Relaxed structures from a DFT study of interstitial Co at the Frank partial of interstitial type in Si (Fd-3m)

They can include metastable forms and reference structures, such as a clean host or a free molecule. Learned potentials proposed many of the starting structures, and made any amorphous part.

The defect in the dipole's cell (CoSi624, charge +1, net moment 0.1 μB), relaxed in r2SCAN:
625
Lattice="20.0514 -20.3168 -0.0005 20.2121 20.3168 -0.0013 0 0 15.3992" pbc="T T T"
Si 25.354 -12.401 0.02
Si 18.646 -9.76 0.021
Si 14.119 -9.158 0.01
Si 20.894 -9.014 0.038
Si 14.139 -6.766 0.046
Si 25.559 6.81 0.024
Si 18.799 9.018 0.035
Si 21.047 9.771 0.015
Si 14.334 12.389 0.012
Si 25.367 -10.059 0.053
Si 27.654 -9.54 0.092
Si 27.647 -7.161 0.1
Si 20.92 -6.663 0.074
Si 29.922 -6.611 0.094
Si 23.198 -5.982 0.089
Si 16.374 -5.894 0.068
Si 29.935 -4.232 0.113
Si 23.24 -3.606 0.123
Si 16.391 -3.515 0.116
Si 25.525 -2.911 0.143
Si 11.802 -2.809 0.12
Si 18.671 -2.736 0.123
Si 21.048 2.752 0.119
Si 27.901 2.811 0.116
Si 23.326 3.535 0.108
Si 16.458 3.601 0.133
Si 23.332 5.917 0.057
Si 16.499 5.976 0.094
Si 9.776 6.553 0.127
Si 18.778 6.667 0.072
Si 12.043 7.13 0.112
Si 12.039 9.51 0.091
Si 14.323 10.045 0.051
Si 25.501 -0.487 0.238
Si 18.728 -0.364 0.186
Si 21.009 0.379 0.184
Si 14.171 2.891 0.163
Si 9.757 4.156 0.175
Si 14.181 0.472 0.275
Si 11.917 -0.296 0.425
Si 27.753 0.258 0.355
Si 8.291 -1.337 1.472
Si 31.207 1.343 1.498
Si 6.003 -1.134 1.6
Si 33.662 -1.091 1.702
Si 5.945 1.128 1.662
Si 33.53 1.174 1.66
Si 3.834 1.956 1.745
Si 37.785 1.981 1.745
Si 22.071 18.35 1.738
Si 19.723 -19.145 1.761
Si 6.381 -4.762 1.843
Si 8.501 -3.632 1.842
Si 35.785 -1.938 1.761
Si 22.122 16.009 1.837
Si 19.921 19.16 1.759
Si 24.112 -16.061 1.876
Si 17.551 -15.994 1.852
Si 19.747 -15.205 1.865
Si 26.439 -13.255 1.945
Si 13.079 -13.2 1.881
Si 19.747 -12.874 1.904
Si 15.264 -12.226 1.898
Si 21.982 -12.151 1.923
Si 15.275 -9.867 1.932
Si 10.812 -9.557 1.894
Si 10.858 -7.18 1.89
Si 33.324 -4.749 1.883
Si 35.614 -4.245 1.868
Si 31.158 3.65 1.949
Si 6.359 4.736 1.902
Si 33.292 4.786 1.885
Si 26.716 6.081 1.946
Si 28.837 7.24 1.873
Si 22.197 9.033 1.942
Si 28.888 9.616 1.89
Si 24.423 9.893 1.922
Si 17.702 12.152 1.917
Si 24.429 12.251 1.887
Si 19.936 12.883 1.896
Si 13.249 13.242 1.935
Si 26.612 13.229 1.867
Si 19.927 15.215 1.856
Si 28.738 -10.452 2.023
Si 22.001 -9.818 1.961
Si 24.276 -9.203 1.981
Si 17.505 -9.013 1.95
Si 30.998 -7.515 2.022
Si 24.291 -6.844 2.011
Si 17.525 -6.65 1.988
Si 26.568 -6.25 2.031
Si 12.982 -6.023 1.973
Si 19.79 -5.877 2.004
Si 12.972 -3.589 2.035
Si 19.828 -3.512 2.043
Si 15.235 -2.733 2.047
Si 24.489 2.758 2.037
Si 19.894 3.529 2.041
Si 26.734 3.659 1.997
Si 19.921 5.893 2
Si 13.11 6.199 2.041
Si 22.183 6.671 1.981
Si 15.391 6.821 2.015
Si 8.694 7.486 2.037
Si 15.411 9.184 1.98
Si 17.685 9.816 1.957
Si 10.957 10.425 2.02
Si 26.592 -3.859 2.055
Si 28.876 -3.313 2.056
Si 22.12 -2.782 2.057
Si 22.166 -0.404 2.116
Si 17.583 0.422 2.117
Si 17.605 2.798 2.061
Si 10.793 3.151 2.135
Si 13.074 3.794 2.078
Si 28.785 -0.932 2.221
Si 15.313 -0.339 2.173
Si 24.448 0.359 2.166
Si 10.877 0.715 2.426
Si 30.737 -0.17 3.216
Si 8.821 -0.069 3.336
Si 5.023 -1.924 3.547
Si 7.147 1.595 3.581
Co 29.936 1.862 3.553
Si 34.612 1.957 3.561
Si 20.742 -18.341 3.687
Si 32.528 -1.629 3.662
Si 2.866 -1.157 3.652
Si 36.815 -1.139 3.672
Si 2.83 1.156 3.67
Si 36.769 1.176 3.654
Si 18.905 18.355 3.686
Si 20.824 -16 3.785
Si 23.043 -15.264 3.804
Si 16.467 -15.219 3.785
Si 23.073 -12.951 3.845
Si 16.432 -12.896 3.82
Si 18.645 -12.091 3.833
Si 11.964 -10.195 3.823
Si 9.709 -6.532 3.806
Si 5.176 -4.213 3.758
Si 9.727 -4.142 3.79
Si 32.248 -3.919 3.815
Si 7.441 3.88 3.824
Si 34.51 4.247 3.789
Si 30.003 6.657 3.796
Si 32.146 7.767 3.807
Si 27.741 10.26 3.82
Si 21.049 12.112 3.825
Si 27.785 12.624 3.798
Si 23.26 12.923 3.807
Si 16.611 12.957 3.838
Si 23.22 15.245 3.768
Si 16.633 15.273 3.797
Si 18.85 16.012 3.776
Si 25.355 -12.399 3.871
Si 25.369 -10.057 3.905
Si 18.654 -9.749 3.872
Si 27.657 -9.536 3.946
Si 14.127 -9.145 3.859
Si 20.904 -9.002 3.889
Si 14.142 -6.757 3.895
Si 20.935 -6.648 3.925
Si 23.218 -5.959 3.94
Si 16.378 -5.89 3.917
Si 27.925 2.994 3.938
Si 29.961 4.304 3.907
Si 23.336 5.915 3.909
Si 16.499 5.977 3.943
Si 18.778 6.667 3.922
Si 25.569 6.793 3.885
Si 18.8 9.019 3.884
Si 25.583 9.187 3.851
Si 12.038 9.512 3.944
Si 21.047 9.771 3.864
Si 14.323 10.048 3.903
Si 14.333 12.392 3.866
Si 27.65 -7.156 3.957
Si 29.92 -6.588 3.965
Si 29.931 -4.197 3.997
Si 23.282 -3.574 3.974
Si 16.393 -3.511 3.965
Si 25.583 -2.859 3.989
Si 11.802 -2.81 3.971
Si 18.673 -2.733 3.971
Si 18.73 -0.363 4.032
Si 21.011 0.379 4.027
Si 21.052 2.752 3.968
Si 14.17 2.891 4.013
Si 23.331 3.534 3.956
Si 16.458 3.601 3.983
Si 9.757 4.157 4.026
Si 9.776 6.553 3.978
Si 12.043 7.131 3.963
Si 25.705 -0.411 4.072
Si 14.18 0.472 4.125
Si 28.123 0.297 4.173
Si 11.916 -0.295 4.276
Si 8.29 -1.337 5.323
Si 31.345 1.488 5.328
Si 6.001 -1.135 5.45
Si 5.944 1.127 5.512
Si 33.621 1.186 5.46
Si 19.725 -19.144 5.607
Si 35.827 -1.942 5.603
Si 33.726 -1.077 5.559
Si 3.832 1.956 5.595
Si 37.788 1.984 5.588
Si 22.071 18.351 5.586
Si 19.921 19.161 5.606
Si 24.112 -16.061 5.726
Si 17.557 -15.991 5.702
Si 19.753 -15.201 5.715
Si 13.096 -13.158 5.736
Si 10.812 -9.558 5.75
Si 10.858 -7.181 5.743
Si 6.381 -4.762 5.692
Si 35.617 -4.245 5.719
Si 8.501 -3.631 5.692
Si 33.34 4.844 5.73
Si 28.841 7.233 5.748
Si 28.889 9.612 5.748
Si 24.429 12.251 5.736
Si 19.937 12.883 5.746
Si 26.611 13.23 5.718
Si 19.928 15.215 5.704
Si 22.123 16.009 5.686
Si 26.439 -13.255 5.796
Si 19.752 -12.869 5.754
Si 15.278 -12.204 5.75
Si 21.987 -12.143 5.773
Si 15.283 -9.851 5.783
Si 22.011 -9.808 5.811
Si 24.287 -9.184 5.831
Si 17.511 -9.004 5.801
Si 17.53 -6.644 5.838
Si 12.982 -6.023 5.824
Si 33.325 -4.747 5.752
Si 31.221 3.764 5.791
Si 6.359 4.736 5.752
Si 19.922 5.893 5.849
Si 26.726 6.054 5.816
Si 22.184 6.67 5.83
Si 22.197 9.033 5.792
Si 15.411 9.184 5.83
Si 17.686 9.816 5.806
Si 24.424 9.893 5.772
Si 17.703 12.152 5.766
Si 13.252 13.245 5.794
Si 28.739 -10.451 5.875
Si 31.001 -7.512 5.878
Si 24.312 -6.821 5.862
Si 26.592 -6.208 5.882
Si 19.793 -5.872 5.852
Si 26.637 -3.8 5.909
Si 12.972 -3.589 5.886
Si 19.832 -3.509 5.888
Si 22.125 -2.781 5.899
Si 15.235 -2.733 5.896
Si 22.186 -0.405 5.939
Si 17.605 2.798 5.909
Si 24.492 2.752 5.885
Si 19.895 3.529 5.888
Si 26.745 3.617 5.889
Si 13.073 3.794 5.928
Si 13.111 6.2 5.891
Si 15.391 6.821 5.865
Si 8.694 7.487 5.888
Si 10.957 10.427 5.872
Si 28.92 -3.184 5.969
Si 15.314 -0.339 6.021
Si 17.584 0.422 5.963
Si 24.477 0.355 5.964
Si 10.792 3.151 5.985
Si 28.869 -0.761 6.247
Si 10.874 0.715 6.276
Si 8.818 -0.068 7.187
Si 30.872 0.113 7.159
Si 5.021 -1.924 7.398
Si 7.142 1.595 7.433
Si 34.634 1.954 7.405
Si 20.741 -18.341 7.537
Si 32.522 -1.565 7.466
Si 2.864 -1.157 7.502
Si 36.829 -1.137 7.525
Si 2.828 1.157 7.519
Si 36.786 1.178 7.507
Si 18.915 18.354 7.539
Si 20.826 -15.999 7.636
Si 16.474 -15.219 7.637
Si 5.176 -4.213 7.608
Si 9.726 -4.142 7.641
Si 34.52 4.244 7.638
Si 27.784 12.626 7.649
Si 23.22 15.244 7.617
Si 16.636 15.271 7.646
Si 18.853 16.011 7.626
Si 23.044 -15.263 7.654
Si 16.434 -12.896 7.671
Si 23.076 -12.949 7.695
Si 25.357 -12.395 7.72
Si 18.647 -12.093 7.684
Si 11.958 -10.212 7.678
Si 18.653 -9.752 7.722
Si 14.121 -9.152 7.711
Si 20.902 -9.006 7.739
Si 14.14 -6.761 7.746
Si 9.708 -6.531 7.657
Si 32.249 -3.864 7.664
Si 7.44 3.879 7.674
Si 29.957 4.213 7.705
Si 29.986 6.594 7.673
Si 25.567 6.797 7.736
Si 32.126 7.744 7.663
Si 18.8 9.018 7.734
Si 25.582 9.189 7.701
Si 21.048 9.771 7.714
Si 27.74 10.262 7.673
Si 21.049 12.112 7.674
Si 14.336 12.39 7.719
Si 23.261 12.923 7.657
Si 16.613 12.955 7.688
Si 25.373 -10.051 7.754
Si 27.659 -9.526 7.794
Si 27.657 -7.143 7.805
Si 20.929 -6.654 7.774
Si 29.926 -6.575 7.818
Si 23.208 -5.969 7.79
Si 16.376 -5.891 7.766
Si 23.257 -3.592 7.823
Si 16.393 -3.512 7.813
Si 25.545 -2.886 7.842
Si 11.802 -2.81 7.821
Si 18.674 -2.734 7.817
Si 21.052 2.751 7.814
Si 27.916 2.826 7.814
Si 23.329 3.532 7.803
Si 16.459 3.601 7.832
Si 23.336 5.914 7.758
Si 16.5 5.976 7.793
Si 9.776 6.553 7.828
Si 18.779 6.667 7.771
Si 12.043 7.131 7.813
Si 12.039 9.512 7.794
Si 14.324 10.046 7.754
Si 29.943 -4.181 7.86
Si 25.547 -0.461 7.945
Si 18.737 -0.363 7.873
Si 21.023 0.378 7.86
Si 14.171 2.89 7.861
Si 9.756 4.156 7.876
Si 14.18 0.471 7.973
Si 11.916 -0.296 8.125
Si 27.812 0.294 8.076
Si 8.287 -1.337 9.174
Si 31.381 1.366 9.167
Si 5.998 -1.134 9.301
Si 33.666 1.164 9.316
Si 33.728 -1.099 9.388
Si 5.938 1.127 9.364
Si 3.825 1.956 9.448
Si 37.794 1.984 9.445
Si 22.071 18.351 9.439
Si 19.728 -19.144 9.461
Si 6.38 -4.762 9.544
Si 8.5 -3.631 9.543
Si 35.833 -1.945 9.452
Si 22.122 16.01 9.536
Si 19.922 19.161 9.461
Si 24.111 -16.062 9.577
Si 17.56 -15.991 9.556
Si 19.755 -15.201 9.568
Si 26.439 -13.255 9.644
Si 13.084 -13.194 9.582
Si 19.753 -12.87 9.605
Si 15.266 -12.222 9.599
Si 21.988 -12.144 9.623
Si 15.276 -9.865 9.632
Si 10.809 -9.56 9.601
Si 17.505 -9.012 9.65
Si 10.857 -7.182 9.593
Si 33.328 -4.732 9.59
Si 35.622 -4.247 9.569
Si 31.194 3.66 9.579
Si 6.357 4.737 9.602
Si 33.308 4.797 9.565
Si 28.834 7.236 9.601
Si 22.197 9.032 9.642
Si 28.885 9.612 9.601
Si 24.423 9.893 9.624
Si 17.704 12.151 9.616
Si 24.429 12.251 9.587
Si 19.937 12.883 9.595
Si 26.611 13.228 9.57
Si 13.252 13.256 9.639
Si 19.929 15.215 9.555
Si 28.74 -10.448 9.722
Si 22.011 -9.808 9.661
Si 24.287 -9.184 9.681
Si 31.003 -7.509 9.727
Si 24.31 -6.821 9.711
Si 17.523 -6.651 9.687
Si 26.591 -6.207 9.732
Si 12.981 -6.024 9.674
Si 19.786 -5.879 9.702
Si 12.972 -3.59 9.735
Si 19.821 -3.516 9.739
Si 15.235 -2.734 9.745
Si 24.478 2.749 9.737
Si 19.894 3.527 9.737
Si 26.736 3.61 9.724
Si 19.922 5.892 9.699
Si 26.723 6.052 9.664
Si 13.111 6.197 9.739
Si 22.184 6.669 9.68
Si 15.392 6.82 9.715
Si 8.694 7.489 9.737
Si 15.412 9.183 9.68
Si 17.686 9.815 9.655
Si 10.958 10.43 9.721
Si 26.627 -3.799 9.761
Si 28.906 -3.159 9.808
Si 22.11 -2.787 9.751
Si 22.14 -0.41 9.802
Si 17.587 0.421 9.807
Si 24.406 0.351 9.842
Si 17.605 2.797 9.758
Si 10.793 3.15 9.834
Si 13.074 3.792 9.777
Si 15.316 -0.34 9.868
Si 28.821 -0.717 10.084
Si 10.877 0.714 10.125
Si 8.82 -0.068 11.035
Si 30.852 0.086 11.024
Si 5.019 -1.922 11.249
Si 32.52 -1.579 11.301
Si 7.144 1.595 11.28
Si 34.635 1.948 11.27
Si 20.73 -18.343 11.398
Si 2.86 -1.156 11.357
Si 36.821 -1.14 11.38
Si 2.82 1.157 11.376
Si 36.787 1.175 11.362
Si 18.909 18.354 11.393
Si 20.822 -16.001 11.489
Si 23.041 -15.265 11.506
Si 16.462 -15.223 11.484
Si 23.074 -12.951 11.545
Si 16.43 -12.901 11.52
Si 18.642 -12.096 11.533
Si 11.957 -10.223 11.525
Si 9.708 -6.532 11.508
Si 5.174 -4.21 11.458
Si 9.727 -4.143 11.491
Si 32.248 -3.873 11.511
Si 7.441 3.879 11.522
Si 29.965 4.174 11.52
Si 34.506 4.239 11.481
Si 29.989 6.566 11.507
Si 32.122 7.73 11.507
Si 27.74 10.258 11.527
Si 21.048 12.112 11.524
Si 27.784 12.623 11.502
Si 23.258 12.926 11.506
Si 16.614 12.954 11.538
Si 23.218 15.247 11.467
Si 16.638 15.269 11.496
Si 18.854 16.011 11.476
Si 25.355 -12.397 11.57
Si 25.371 -10.054 11.603
Si 18.649 -9.756 11.571
Si 27.658 -9.53 11.643
Si 14.118 -9.158 11.559
Si 20.898 -9.01 11.588
Si 14.137 -6.767 11.595
Si 20.923 -6.659 11.623
Si 23.203 -5.974 11.639
Si 16.372 -5.895 11.616
Si 23.333 5.912 11.61
Si 16.5 5.974 11.642
Si 18.778 6.666 11.621
Si 25.567 6.789 11.587
Si 18.799 9.018 11.584
Si 25.582 9.184 11.552
Si 12.041 9.506 11.639
Si 21.046 9.771 11.563
Si 14.323 10.049 11.601
Si 14.335 12.394 11.564
Si 27.654 -7.148 11.652
Si 29.92 -6.572 11.66
Si 29.936 -4.174 11.695
Si 23.246 -3.598 11.674
Si 16.388 -3.516 11.663
Si 25.531 -2.893 11.693
Si 11.803 -2.81 11.671
Si 18.667 -2.737 11.668
Si 18.718 -0.366 11.729
Si 20.993 0.377 11.721
Si 21.045 2.75 11.667
Si 27.898 2.826 11.661
Si 14.171 2.89 11.711
Si 23.323 3.531 11.657
Si 16.459 3.599 11.682
Si 9.757 4.156 11.724
Si 9.776 6.552 11.676
Si 12.044 7.127 11.66
Si 25.519 -0.469 11.796
Si 14.184 0.471 11.823
Si 27.775 0.299 11.928
Si 11.919 -0.297 11.974
Si 8.291 -1.336 13.021
Si 31.36 1.364 13.017
Si 6.002 -1.134 13.15
Si 33.703 -1.106 13.24
Si 5.944 1.127 13.212
Si 33.645 1.157 13.171
Si 19.708 -19.145 13.322
Si 35.814 -1.945 13.305
Si 3.832 1.956 13.295
Si 37.765 1.979 13.314
Si 22.064 18.352 13.293
Si 19.912 19.16 13.317
Si 24.113 -16.062 13.426
Si 17.544 -15.995 13.407
Si 19.743 -15.205 13.418
Si 13.08 -13.199 13.429
Si 15.262 -12.226 13.447
Si 10.81 -9.567 13.448
Si 10.858 -7.188 13.442
Si 6.38 -4.758 13.392
Si 33.325 -4.736 13.44
Si 35.619 -4.249 13.417
Si 8.5 -3.63 13.391
Si 31.186 3.657 13.425
Si 33.301 4.791 13.414
Si 28.845 7.209 13.446
Si 28.891 9.593 13.449
Si 24.427 12.255 13.433
Si 19.936 12.883 13.446
Si 26.608 13.234 13.417
Si 19.928 15.215 13.406
Si 22.122 16.01 13.388
Si 26.439 -13.256 13.493
Si 19.748 -12.874 13.455
Si 21.983 -12.148 13.472
Si 15.274 -9.869 13.481
Si 22.006 -9.813 13.51
Si 24.282 -9.191 13.53
Si 17.502 -9.015 13.499
Si 17.521 -6.654 13.537
Si 12.981 -6.027 13.523
Si 6.359 4.735 13.451
Si 19.92 5.892 13.549
Si 26.723 6.048 13.516
Si 22.18 6.671 13.529
Si 22.195 9.033 13.491
Si 15.412 9.183 13.528
Si 17.686 9.815 13.506
Si 24.419 9.899 13.467
Si 17.703 12.152 13.467
Si 13.251 13.251 13.487
Si 28.739 -10.453 13.57
Si 31.004 -7.524 13.561
Si 24.303 -6.828 13.56
Si 26.584 -6.218 13.579
Si 19.782 -5.882 13.551
Si 26.617 -3.812 13.606
Si 12.972 -3.591 13.586
Si 19.816 -3.519 13.59
Si 28.896 -3.179 13.647
Si 22.103 -2.791 13.602
Si 15.235 -2.735 13.597
Si 24.476 2.746 13.59
Si 17.604 2.797 13.61
Si 19.892 3.528 13.59
Si 26.736 3.605 13.579
Si 13.075 3.793 13.627
Si 13.111 6.198 13.59
Si 15.392 6.82 13.564
Si 8.694 7.485 13.586
Si 10.959 10.419 13.563
Si 22.126 -0.413 13.654
Si 15.314 -0.34 13.722
Si 24.388 0.346 13.694
Si 17.584 0.421 13.667
Si 10.793 3.151 13.683
Si 28.8 -0.739 13.904
Si 10.878 0.715 13.974
Si 8.822 -0.069 14.884
Si 30.807 0.083 14.865
Si 5.023 -1.923 15.098
Si 7.147 1.595 15.13
Si 20.741 -18.342 15.241
Si 32.486 -1.577 15.158
Si 2.866 -1.157 15.204
Si 36.8 -1.142 15.235
Si 2.829 1.156 15.221
Si 36.738 1.173 15.23
Si 34.567 1.933 15.152
Si 18.894 18.355 15.247
Si 20.823 -16.001 15.335
Si 16.447 -15.23 15.338
Si 5.175 -4.212 15.308
Si 9.727 -4.141 15.339
Si 34.484 4.229 15.339
Si 27.784 12.628 15.344
Si 23.219 15.245 15.318
Si 16.635 15.271 15.347
Si 18.85 16.011 15.327
Si 23.041 -15.265 15.354
Si 23.072 -12.952 15.394
Si 16.424 -12.906 15.369
Si 18.637 -12.101 15.383
Si 11.958 -10.223 15.374
Si 9.708 -6.53 15.354
Si 32.241 -3.879 15.36
Si 7.442 3.88 15.373
Si 29.975 4.148 15.394
Si 29.999 6.552 15.362
Si 32.125 7.728 15.357
Si 25.577 9.198 15.393
Si 27.739 10.265 15.364
Si 21.048 12.112 15.375
Si 23.26 12.923 15.357
Si 16.611 12.956 15.389
